Relaxed structures from a DFT study of an adlayer of SiF on Si-terminated Mo3Si(110)

They can include metastable forms and reference structures, such as a clean host or a free molecule. Learned potentials proposed many of the starting structures, and made any amorphous part.

A slab (F18Mo48Si42), relaxed in rev-vdW-DF2 with the first 32 atoms held:
108
Lattice="11.9807 0 0 -3.9936 11.2955 0 0 0 25" pbc="T T F"
Si 5.99 0 6
Si 9.984 1.412 6
Si 1.997 2.824 6
Si 5.99 4.236 6
Si -1.997 5.648 6
Si 1.997 7.06 6
Si 5.99 8.472 6
Si -1.997 9.884 6
Mo 0.499 0.706 6.865
Mo 3.494 0.706 6.865
Mo -0.499 3.53 6.865
Mo 8.486 3.53 6.865
Mo 4.493 6.354 6.865
Mo 7.488 6.354 6.865
Mo 0.499 9.178 6.865
Mo 3.494 9.178 6.865
Mo 7.987 0.706 7.729
Mo 5.99 2.118 7.729
Mo 3.994 3.53 7.729
Mo 1.997 4.942 7.729
Mo 0 6.354 7.729
Mo -1.997 7.766 7.729
Mo 7.987 9.178 7.729
Mo 5.99 10.589 7.729
Mo 1.498 2.118 8.594
Mo 10.483 2.118 8.594
Mo 6.489 4.942 8.594
Mo 9.485 4.942 8.594
Mo 2.496 7.766 8.594
Mo 5.491 7.766 8.594
Mo -1.498 10.589 8.594
Mo 1.498 10.589 8.594
Si 8.008 2.801 9.421
Si 0.018 4.25 9.43
Si 3.991 5.646 9.425
Si 7.969 7.071 9.417
Si 0.003 8.47 9.447
Si 7.979 11.292 9.438
Si 3.993 1.419 9.455
Si 3.989 9.895 9.457
Mo 5.476 3.448 10.287
Mo 2.536 3.585 10.334
Mo 1.484 6.287 10.35
Mo -1.469 6.433 10.283
Mo -2.588 9.126 10.318
Mo 6.514 9.266 10.343
Mo 9.465 0.597 10.387
Mo 6.553 0.774 10.362
Mo -0.002 10.599 11.048
Mo 1.978 0.699 11.147
Mo 0 2.101 11.059
Mo 10.007 3.537 11.07
Mo 7.994 4.952 11.059
Mo 5.979 6.346 11.066
Mo 3.991 7.791 11.1
Mo 1.999 9.172 11.144
Mo 7.723 2.344 12.235
Mo 3.634 5.019 12.19
Mo 8.302 7.59 12.22
Mo 4.438 2.02 12.349
Mo 0.38 4.805 12.259
Mo -0.404 7.827 12.267
Mo 4.435 10.493 12.537
Si 6.019 4.256 12.604
Si 9.974 5.646 12.601
Si -2.046 9.792 12.626
Mo 7.522 10.662 12.559
Si 6.061 0.076 12.704
Si 10.078 1.496 12.716
Si 2.01 2.851 12.685
Si 2.01 7.011 12.716
Si 5.911 8.326 12.699
Si 0.599 9.686 13.5
Si 3.225 0.317 13.587
Si 0.14 3.338 14.232
Si 7.958 6.184 14.233
Si 0.133 1.032 14.319
Si 7.815 1.045 14.314
Si 4.145 3.731 14.329
Si 8.094 3.842 14.25
Si -0.129 6.125 14.321
Si 3.653 6.374 14.323
Si 8.409 8.998 14.321
Si 5.975 10.074 14.503
Si 5.501 1.429 14.707
Si -1.295 8.493 14.715
Si 3.433 9.627 14.739
F 2.299 0.597 14.932
F 1.807 9.052 14.908
F 9.486 3.689 15.164
Si 5.093 7.995 15.242
F 6.672 6.454 15.328
F 3.044 3.282 15.447
F 0.866 6.54 15.538
Si 6.153 3.595 15.573
Si -2.111 6.341 15.558
F 8.566 1.394 15.695
F 0.285 3.796 15.782
F 3.234 5.889 15.823
F 4.741 0.661 15.919
F 0.041 0.8 15.907
F 7.951 8.906 15.891
F -0.599 9.142 16.032
F 6.015 10.727 15.969
F 3.262 10.487 16.114
F 5.156 7.752 16.826
F 6.072 3.93 17.137
F -2.039 6.039 17.125

A slab (F18Mo48Si42), relaxed in rev-vdW-DF2 with the first 32 atoms held:
108
Lattice="11.9807 0 0 -3.9936 11.2955 0 0 0 25" pbc="T T F"
Si 5.99 0 6
Si 9.984 1.412 6
Si 1.997 2.824 6
Si 5.99 4.236 6
Si -1.997 5.648 6
Si 1.997 7.06 6
Si 5.99 8.472 6
Si -1.997 9.884 6
Mo 0.499 0.706 6.865
Mo 3.494 0.706 6.865
Mo -0.499 3.53 6.865
Mo 8.486 3.53 6.865
Mo 4.493 6.354 6.865
Mo 7.488 6.354 6.865
Mo 0.499 9.178 6.865
Mo 3.494 9.178 6.865
Mo 7.987 0.706 7.729
Mo 5.99 2.118 7.729
Mo 3.994 3.53 7.729
Mo 1.997 4.942 7.729
Mo 0 6.354 7.729
Mo -1.997 7.766 7.729
Mo 7.987 9.178 7.729
Mo 5.99 10.589 7.729
Mo 1.498 2.118 8.594
Mo 10.483 2.118 8.594
Mo 6.489 4.942 8.594
Mo 9.485 4.942 8.594
Mo 2.496 7.766 8.594
Mo 5.491 7.766 8.594
Mo -1.498 10.589 8.594
Mo 1.498 10.589 8.594
Si 7.994 2.817 9.44
Si 0.02 4.244 9.411
Si 3.985 5.634 9.431
Si 7.961 7.051 9.404
Si 0.022 8.463 9.445
Si 7.968 11.293 9.444
Si 3.994 1.419 9.461
Si 3.976 9.884 9.468
Mo 6.552 0.761 10.344
Mo 5.478 3.449 10.314
Mo 1.468 6.277 10.323
Mo -1.452 6.416 10.281
Mo -2.529 9.104 10.287
Mo 6.472 9.287 10.35
Mo 9.425 0.63 10.368
Mo 2.562 3.604 10.356
Mo 0.017 2.128 11.042
Mo 10.014 3.536 11.047
Mo 1.995 0.706 11.133
Mo 8.009 4.941 11.144
Mo 5.954 6.317 11.075
Mo 3.971 7.752 11.09
Mo -0.017 10.575 11.067
Mo 1.971 9.136 11.209
Mo 8.256 7.674 12.019
Mo 0.412 4.798 12.235
Mo 4.412 2.007 12.339
Mo 7.683 2.264 12.277
Mo 7.56 10.851 12.276
Mo 3.68 5.079 12.366
Mo -0.489 7.795 12.382
Si -1.969 5.614 12.632
Mo 4.455 10.384 12.566
Si 6.046 0.027 12.667
Si 10.057 1.562 12.699
Si 2.023 2.857 12.692
Si 6.033 4.201 12.662
Si 1.986 6.94 12.675
Si 5.924 8.326 12.673
Si -2.145 9.77 12.657
Si 3.216 0.257 13.583
Si 0.551 9.61 13.612
Si 7.903 5.872 13.783
Si 0.149 1.072 14.203
Si 0.164 3.364 14.232
Si 8.012 8.912 14.155
Si 7.737 0.788 14.301
Si 7.999 3.558 14.411
Si 4.155 3.656 14.438
Si -0.053 6.1 14.358
Si 3.498 8.878 14.406
Si 6.139 10.231 14.357
Si 3.946 6.488 14.539
Si 5.4 1.24 14.687
Si -1.76 8.389 14.758
F 2.23 0.575 14.891
F 1.709 9.184 14.903
F 9.412 3.432 15.264
Si -2.166 6.136 15.307
F 3.009 3.201 15.509
F 0.871 6.66 15.563
F -0.067 0.743 15.77
F 8.338 0.989 15.787
Si 6.109 3.286 15.769
F 0.311 3.776 15.795
F 3.141 5.868 15.841
F 4.682 0.468 15.933
F 6.037 10.456 15.932
F -1.031 9.156 15.986
F 3.84 9.249 15.954
Si 5.631 6.754 16.331
F 6.92 7.715 16.351
F 6.316 5.328 16.758
F 9.443 5.705 16.808
F 5.994 2.904 17.32
F 4.803 7.166 17.617

A slab (F18Mo48Si42), relaxed in rev-vdW-DF2 with the first 32 atoms held:
108
Lattice="11.9807 0 0 -3.9936 11.2955 0 0 0 25" pbc="T T F"
Si 5.99 0 6
Si 9.984 1.412 6
Si 1.997 2.824 6
Si 5.99 4.236 6
Si -1.997 5.648 6
Si 1.997 7.06 6
Si 5.99 8.472 6
Si -1.997 9.884 6
Mo 0.499 0.706 6.865
Mo 3.494 0.706 6.865
Mo -0.499 3.53 6.865
Mo 8.486 3.53 6.865
Mo 4.493 6.354 6.865
Mo 7.488 6.354 6.865
Mo 0.499 9.178 6.865
Mo 3.494 9.178 6.865
Mo 7.987 0.706 7.729
Mo 5.99 2.118 7.729
Mo 3.994 3.53 7.729
Mo 1.997 4.942 7.729
Mo 0 6.354 7.729
Mo -1.997 7.766 7.729
Mo 7.987 9.178 7.729
Mo 5.99 10.589 7.729
Mo 1.498 2.118 8.594
Mo 10.483 2.118 8.594
Mo 6.489 4.942 8.594
Mo 9.485 4.942 8.594
Mo 2.496 7.766 8.594
Mo 5.491 7.766 8.594
Mo -1.498 10.589 8.594
Mo 1.498 10.589 8.594
Si 8.006 2.795 9.426
Si 0.017 4.248 9.429
Si 3.994 5.646 9.424
Si 7.968 7.067 9.414
Si 0.002 8.469 9.442
Si 7.973 11.293 9.434
Si 3.997 1.419 9.454
Si 3.989 9.894 9.457
Mo 5.48 3.447 10.291
Mo 2.542 3.584 10.333
Mo 1.49 6.282 10.347
Mo -1.468 6.434 10.289
Mo -2.6 9.127 10.303
Mo 6.513 9.265 10.348
Mo 9.466 0.591 10.393
Mo 6.554 0.766 10.378
Mo 1.976 0.699 11.13
Mo -0.005 2.098 11.058
Mo 10.005 3.539 11.075
Mo 7.996 4.955 11.056
Mo 5.981 6.347 11.066
Mo 3.992 7.785 11.102
Mo 1.999 9.159 11.139
Mo 0.005 10.595 11.055
Mo 7.719 2.348 12.241
Mo 0.379 4.803 12.249
Mo 3.633 5.017 12.199
Mo 8.313 7.596 12.222
Mo -0.402 7.822 12.247
Mo 4.449 2.018 12.343
Mo 4.419 10.482 12.528
Si 6.023 4.258 12.607
Si 9.971 5.644 12.611
Si -2.044 9.791 12.596
Mo 7.524 10.661 12.58
Si 6.056 0.045 12.735
Si 10.072 1.491 12.716
Si 2.01 2.852 12.675
Si 2.005 7.004 12.718
Si 5.918 8.325 12.706
Si 3.116 0.39 13.547
Si 0.478 9.757 13.504
Si 0.143 3.331 14.223
Si 7.932 6.188 14.22
Si 7.823 1.037 14.317
Si 4.151 3.72 14.331
Si 8.067 3.842 14.266
Si -0.131 6.135 14.302
Si 3.664 6.359 14.328
Si 8.458 8.99 14.339
Si 0.099 1.026 14.352
Si 5.964 10.067 14.501
Si 5.488 1.408 14.701
Si 3.401 9.589 14.749
Si -1.251 8.494 14.767
F 2.226 0.631 14.93
F 1.903 8.896 14.997
F 9.472 3.713 15.17
Si 5.103 7.986 15.244
F 6.659 6.463 15.333
F 3.041 3.275 15.444
Si -2.129 6.296 15.535
F 0.851 6.478 15.546
Si 6.145 3.56 15.597
F 8.587 1.404 15.686
F 0.279 3.792 15.771
F 3.238 5.885 15.826
F 4.702 0.644 15.899
F -0.021 0.82 15.941
F 7.946 8.898 15.892
F 5.989 10.699 15.977
F -0.579 9.031 16.141
F 3.251 10.54 16.07
F 5.163 7.752 16.831
F -2.044 5.952 17.092
F 6.048 3.873 17.165

A slab (F18Mo48Si42), relaxed in rev-vdW-DF2 with the first 32 atoms held:
108
Lattice="11.9807 0 0 -3.9936 11.2955 0 0 0 25" pbc="T T F"
Si 5.99 0 6
Si 9.984 1.412 6
Si 1.997 2.824 6
Si 5.99 4.236 6
Si -1.997 5.648 6
Si 1.997 7.06 6
Si 5.99 8.472 6
Si -1.997 9.884 6
Mo 0.499 0.706 6.865
Mo 3.494 0.706 6.865
Mo -0.499 3.53 6.865
Mo 8.486 3.53 6.865
Mo 4.493 6.354 6.865
Mo 7.488 6.354 6.865
Mo 0.499 9.178 6.865
Mo 3.494 9.178 6.865
Mo 7.987 0.706 7.729
Mo 5.99 2.118 7.729
Mo 3.994 3.53 7.729
Mo 1.997 4.942 7.729
Mo 0 6.354 7.729
Mo -1.997 7.766 7.729
Mo 7.987 9.178 7.729
Mo 5.99 10.589 7.729
Mo 1.498 2.118 8.594
Mo 10.483 2.118 8.594
Mo 6.489 4.942 8.594
Mo 9.485 4.942 8.594
Mo 2.496 7.766 8.594
Mo 5.491 7.766 8.594
Mo -1.498 10.589 8.594
Mo 1.498 10.589 8.594
Si 7.994 2.817 9.44
Si 0.02 4.244 9.411
Si 3.985 5.634 9.431
Si 7.961 7.051 9.404
Si 0.021 8.463 9.445
Si 7.968 11.294 9.445
Si 3.994 1.419 9.461
Si 3.976 9.884 9.468
Mo 6.553 0.76 10.345
Mo 5.478 3.449 10.313
Mo 1.468 6.277 10.323
Mo -1.452 6.416 10.282
Mo -2.529 9.104 10.287
Mo 6.472 9.287 10.35
Mo 9.424 0.63 10.368
Mo 2.562 3.604 10.355
Mo 0.017 2.128 11.042
Mo 10.014 3.536 11.046
Mo 1.996 0.706 11.133
Mo 8.009 4.941 11.144
Mo 5.955 6.317 11.075
Mo 3.972 7.752 11.089
Mo -0.017 10.575 11.067
Mo 1.972 9.136 11.207
Mo 8.255 7.674 12.019
Mo 0.412 4.799 12.235
Mo 4.413 2.007 12.337
Mo 7.683 2.265 12.277
Mo 7.56 10.852 12.277
Mo 3.681 5.077 12.365
Mo -0.489 7.796 12.381
Si -1.968 5.615 12.631
Mo 4.454 10.385 12.567
Si 6.045 0.027 12.667
Si 10.056 1.563 12.698
Si 2.024 2.857 12.692
Si 6.034 4.201 12.662
Si 1.987 6.941 12.675
Si 5.923 8.327 12.673
Si -2.146 9.77 12.658
Si 3.214 0.259 13.584
Si 0.549 9.611 13.613
Si 7.905 5.872 13.784
Si 0.145 1.074 14.203
Si 0.17 3.366 14.233
Si 8.011 8.912 14.155
Si 7.736 0.79 14.301
Si 8.005 3.558 14.409
Si 4.159 3.656 14.437
Si -0.053 6.101 14.358
Si 3.496 8.879 14.407
Si 6.139 10.231 14.358
Si 3.945 6.487 14.537
Si 5.399 1.241 14.684
Si -1.76 8.391 14.76
F 2.23 0.575 14.892
F 1.713 9.185 14.904
F 9.417 3.433 15.263
Si -2.166 6.138 15.309
F 3.017 3.2 15.511
F 0.867 6.665 15.564
F -0.07 0.747 15.771
F 8.339 0.99 15.787
Si 6.115 3.287 15.768
F 0.319 3.78 15.795
F 3.135 5.867 15.836
F 4.683 0.473 15.933
F 6.037 10.458 15.933
F -1.031 9.159 15.988
F 3.843 9.244 15.956
Si 5.627 6.752 16.331
F 6.912 7.719 16.349
F 6.319 5.329 16.756
F 9.444 5.705 16.809
F 5.996 2.904 17.317
F 4.798 7.156 17.617

A slab (F19Mo48Si43), relaxed in rev-vdW-DF2 with the first 32 atoms held:
110
Lattice="11.9807 0 0 -3.9936 11.2955 0 0 0 25" pbc="T T F"
Si 5.99 0 6
Si 9.984 1.412 6
Si 1.997 2.824 6
Si 5.99 4.236 6
Si -1.997 5.648 6
Si 1.997 7.06 6
Si 5.99 8.472 6
Si -1.997 9.884 6
Mo 0.499 0.706 6.865
Mo 3.494 0.706 6.865
Mo -0.499 3.53 6.865
Mo 8.486 3.53 6.865
Mo 4.493 6.354 6.865
Mo 7.488 6.354 6.865
Mo 0.499 9.178 6.865
Mo 3.494 9.178 6.865
Mo 7.987 0.706 7.729
Mo 5.99 2.118 7.729
Mo 3.994 3.53 7.729
Mo 1.997 4.942 7.729
Mo 0 6.354 7.729
Mo -1.997 7.766 7.729
Mo 7.987 9.178 7.729
Mo 5.99 10.589 7.729
Mo 1.498 2.118 8.594
Mo 10.483 2.118 8.594
Mo 6.489 4.942 8.594
Mo 9.485 4.942 8.594
Mo 2.496 7.766 8.594
Mo 5.491 7.766 8.594
Mo -1.498 10.589 8.594
Mo 1.498 10.589 8.594
Si 3.996 1.397 9.387
Si 3.984 5.647 9.449
Si -0.008 8.473 9.42
Si 7.954 11.261 9.444
Si 8.043 2.828 9.492
Si -0.063 4.202 9.455
Si 7.97 7.064 9.457
Si 4.007 9.856 9.473
Mo 5.486 3.478 10.226
Mo 1.425 6.311 10.247
Mo 6.584 0.745 10.288
Mo 2.513 3.591 10.301
Mo -1.473 6.454 10.307
Mo -2.562 9.075 10.342
Mo 9.41 0.603 10.39
Mo 6.499 9.242 10.428
Mo 1.983 0.668 11.018
Mo -0.011 10.541 11.044
Mo -0.008 2.05 11.102
Mo 7.996 4.946 11.116
Mo 5.976 6.323 11.088
Mo 1.972 9.175 11.106
Mo 3.95 7.717 11.195
Mo 9.943 3.469 11.402
Mo 4.394 2.084 11.96
Mo 0.489 4.774 12.056
Mo 3.539 4.922 12.447
Mo 8.351 7.622 12.508
Mo -0.387 7.888 12.514
Mo 7.714 10.803 12.465
Si 5.882 0.096 12.593
Mo 7.45 2.183 12.572
Si 6.021 4.213 12.573
Si -1.925 5.709 12.597
Si 1.908 6.989 12.58
Si -1.985 9.821 12.642
Mo 4.179 10.37 12.616
Si 9.946 1.282 12.714
Si 1.942 2.719 12.68
Si 5.96 8.423 12.765
Si 3.562 0.391 13.41
Si 4.271 7.014 13.627
Si -0.753 3.625 13.757
Si 1.331 0.785 14.001
Si 8.65 3.828 13.966
Si 1.74 5.011 14.236
Si 4.067 3.113 14.254
Si 7.559 5.921 14.277
Si 0.247 9.656 14.274
Si -2.002 7.304 14.413
Si 7.705 9.157 14.371
Si 2.581 9.673 14.409
Si 8.404 0.783 14.451
Si 5.248 5.232 14.696
Si 0.519 6.866 14.745
Si 10.711 0.258 14.817
Si 6.185 2.373 14.836
F -0.231 2.462 14.844
Si 5.421 9.638 14.817
F 3.344 7.674 14.905
F 9.113 3.154 15.437
Si -1.208 5.248 15.353
F 5.591 1.013 15.518
F 3.276 2.521 15.535
F 1.452 0.574 15.595
F 1.697 4.302 15.693
F 7.68 6.424 15.847
F -0.339 9.844 15.764
F -1.936 7.898 15.912
F 8.232 9.405 15.87
F 8.065 0.832 16.027
F 2.712 9.941 15.988
F 6.709 3.192 16.126
F 0.932 7.627 16.109
F 4.797 5.333 16.242
F 5.054 8.994 16.239
F 11.046 0.626 16.335
F -1.53 5.055 16.901

A slab (F19Mo48Si43), relaxed in rev-vdW-DF2 with the first 32 atoms held:
110
Lattice="11.9807 0 0 -3.9936 11.2955 0 0 0 25" pbc="T T F"
Si 5.99 0 6
Si 9.984 1.412 6
Si 1.997 2.824 6
Si 5.99 4.236 6
Si -1.997 5.648 6
Si 1.997 7.06 6
Si 5.99 8.472 6
Si -1.997 9.884 6
Mo 0.499 0.706 6.865
Mo 3.494 0.706 6.865
Mo -0.499 3.53 6.865
Mo 8.486 3.53 6.865
Mo 4.493 6.354 6.865
Mo 7.488 6.354 6.865
Mo 0.499 9.178 6.865
Mo 3.494 9.178 6.865
Mo 7.987 0.706 7.729
Mo 5.99 2.118 7.729
Mo 3.994 3.53 7.729
Mo 1.997 4.942 7.729
Mo 0 6.354 7.729
Mo -1.997 7.766 7.729
Mo 7.987 9.178 7.729
Mo 5.99 10.589 7.729
Mo 1.498 2.118 8.594
Mo 10.483 2.118 8.594
Mo 6.489 4.942 8.594
Mo 9.485 4.942 8.594
Mo 2.496 7.766 8.594
Mo 5.491 7.766 8.594
Mo -1.498 10.589 8.594
Mo 1.498 10.589 8.594
Si 0 0.015 9.413
Si 3.996 1.388 9.412
Si 7.99 2.82 9.434
Si -0.01 4.219 9.401
Si 7.958 7.066 9.446
Si -0.023 8.484 9.429
Si 3.995 5.632 9.465
Si 3.996 9.854 9.462
Mo 5.457 3.443 10.267
Mo 2.575 3.564 10.335
Mo 1.452 6.316 10.26
Mo -1.509 6.469 10.293
Mo 6.552 9.315 10.333
Mo 9.454 0.592 10.378
Mo 6.614 0.732 10.351
Mo -2.647 9.121 10.369
Mo 1.98 0.666 11.067
Mo 0.024 2.088 11.08
Mo 9.956 3.498 11.065
Mo 5.978 6.36 11.109
Mo 1.959 9.183 11.116
Mo -0.013 10.564 11.068
Mo 8.012 4.969 11.171
Mo 3.919 7.724 11.215
Mo 0.542 4.765 11.965
Mo 4.378 1.961 12.105
Mo -0.459 7.789 12.396
Mo 7.587 2.115 12.471
Si 6.061 4.084 12.515
Si 5.934 0.058 12.646
Si -1.885 5.574 12.576
Si 1.912 6.966 12.641
Si 5.962 8.584 12.56
Si 10.005 1.415 12.659
Mo 3.644 4.837 12.659
Si -1.952 9.875 12.651
Mo 4.276 10.407 12.677
Si 1.96 2.685 12.752
Mo 8.282 7.777 12.758
Mo 7.771 10.934 12.88
Si -0.932 3.422 13.38
Si 7.64 5.523 13.615
Si 4.322 7.068 13.615
Si 3.974 0.452 14.112
Si 0.224 9.455 14.103
Si 1.608 0.801 14.245
Si 1.738 4.857 14.24
Si 4.217 3.052 14.384
Si -1.987 7.146 14.394
Si 2.567 9.523 14.38
Si 8.497 0.835 14.59
Si 5.332 5.184 14.626
Si 6.537 2.791 14.688
Si 0.503 6.729 14.669
Si 6.574 7.435 14.715
Si 7.96 9.409 14.707
Si 5.529 9.734 14.785
F 8.369 4.777 14.919
F 3.519 7.621 15.006
Si -1.157 4.917 15.105
Si 10.805 0.772 15.178
F 4.747 0.665 15.559
F -0.603 2.223 15.646
F -0.549 9.357 15.554
F 1.441 4.101 15.653
F 3.469 2.822 15.783
F 7.591 0.727 15.933
F 1.521 0.825 15.865
F -2.151 7.267 15.999
F 2.499 9.79 15.959
F 0.873 7.347 16.113
F -3.263 9.499 16.101
F 7.007 3.107 16.191
F 4.921 5.296 16.184
F 6.947 7.087 16.254
F 4.977 9.578 16.287
F 10.965 0.043 16.611
F -1.509 4.585 16.617

A slab (F19Mo48Si43), relaxed in rev-vdW-DF2 with the first 32 atoms held:
110
Lattice="11.9807 0 0 -3.9936 11.2955 0 0 0 25" pbc="T T F"
Si 5.99 0 6
Si 9.984 1.412 6
Si 1.997 2.824 6
Si 5.99 4.236 6
Si -1.997 5.648 6
Si 1.997 7.06 6
Si 5.99 8.472 6
Si -1.997 9.884 6
Mo 0.499 0.706 6.865
Mo 3.494 0.706 6.865
Mo -0.499 3.53 6.865
Mo 8.486 3.53 6.865
Mo 4.493 6.354 6.865
Mo 7.488 6.354 6.865
Mo 0.499 9.178 6.865
Mo 3.494 9.178 6.865
Mo 7.987 0.706 7.729
Mo 5.99 2.118 7.729
Mo 3.994 3.53 7.729
Mo 1.997 4.942 7.729
Mo 0 6.354 7.729
Mo -1.997 7.766 7.729
Mo 7.987 9.178 7.729
Mo 5.99 10.589 7.729
Mo 1.498 2.118 8.594
Mo 10.483 2.118 8.594
Mo 6.489 4.942 8.594
Mo 9.485 4.942 8.594
Mo 2.496 7.766 8.594
Mo 5.491 7.766 8.594
Mo -1.498 10.589 8.594
Mo 1.498 10.589 8.594
Si 8.012 2.854 9.426
Si -0.001 4.218 9.416
Si 7.959 7.066 9.411
Si 7.973 11.275 9.43
Si 3.985 1.408 9.462
Si 4.004 5.672 9.467
Si -0.02 8.454 9.475
Si 4.017 9.874 9.451
Mo 9.48 0.64 10.316
Mo 6.518 0.733 10.254
Mo 5.43 3.518 10.306
Mo 2.57 3.579 10.316
Mo 1.471 6.285 10.308
Mo -2.531 9.125 10.329
Mo 6.493 9.263 10.344
Mo -1.443 6.374 10.368
Mo 1.981 9.204 11.041
Mo 1.931 0.677 11.117
Mo -0.052 2.068 11.075
Mo 8.034 5.016 11.11
Mo 10.021 3.577 11.173
Mo 5.951 6.318 11.224
Mo 3.967 7.767 11.2
Mo -0.002 10.606 11.197
Mo 7.563 2.224 11.888
Mo 8.394 7.66 11.996
Mo 0.432 4.731 12.081
Mo 4.601 2.023 12.384
Mo -0.39 7.886 12.42
Mo 4.45 10.523 12.422
Mo 7.575 10.68 12.421
Mo 3.454 4.955 12.488
Si 1.983 2.748 12.604
Si 6.126 0.115 12.657
Si 9.887 1.471 12.733
Si 6.082 4.19 12.726
Si 1.945 6.98 12.657
Si 6.011 8.489 12.705
Si -2.05 9.771 12.721
Si -1.927 5.769 12.898
Si 8.598 3.797 13.33
Si 2.987 0.613 13.41
Si 3.324 8.724 13.634
Si 1.11 9.368 13.619
Si -0.266 3.054 13.801
Si 6.306 6.457 13.828
Si 8.172 8.893 14.199
Si 1.583 5.059 14.267
Si 3.902 3.323 14.394
Si 5.936 10.43 14.435
Si -0.136 0.8 14.566
Si 7.671 0.259 14.707
Si 5.861 1.738 14.734
Si 4.335 5.721 14.789
Si 0.482 6.945 14.826
Si -1.641 8.474 14.803
F 2.574 0.374 14.937
F 7.532 6.311 14.926
F 0.68 10.238 14.921
F 8.534 3.874 14.98
F 3.86 7.95 14.997
F -0.955 3.693 15.179
Si 9.603 1.404 15.297
Si 6.096 4.01 15.252
Si -1.69 6.198 15.253
F 3.169 2.737 15.691
F 1.47 4.329 15.715
F 7.793 8.789 15.778
F 5.623 9.625 15.791
F 3.22 10.566 15.911
F 0.397 0.393 16.039
F 1.121 7.81 16.041
F 5.15 1.158 16.072
F -1.237 9.229 16.165
F 3.717 5.848 16.271
F 9.739 5.631 16.64
F 6.581 4.371 16.733
F 9.656 1.991 16.783
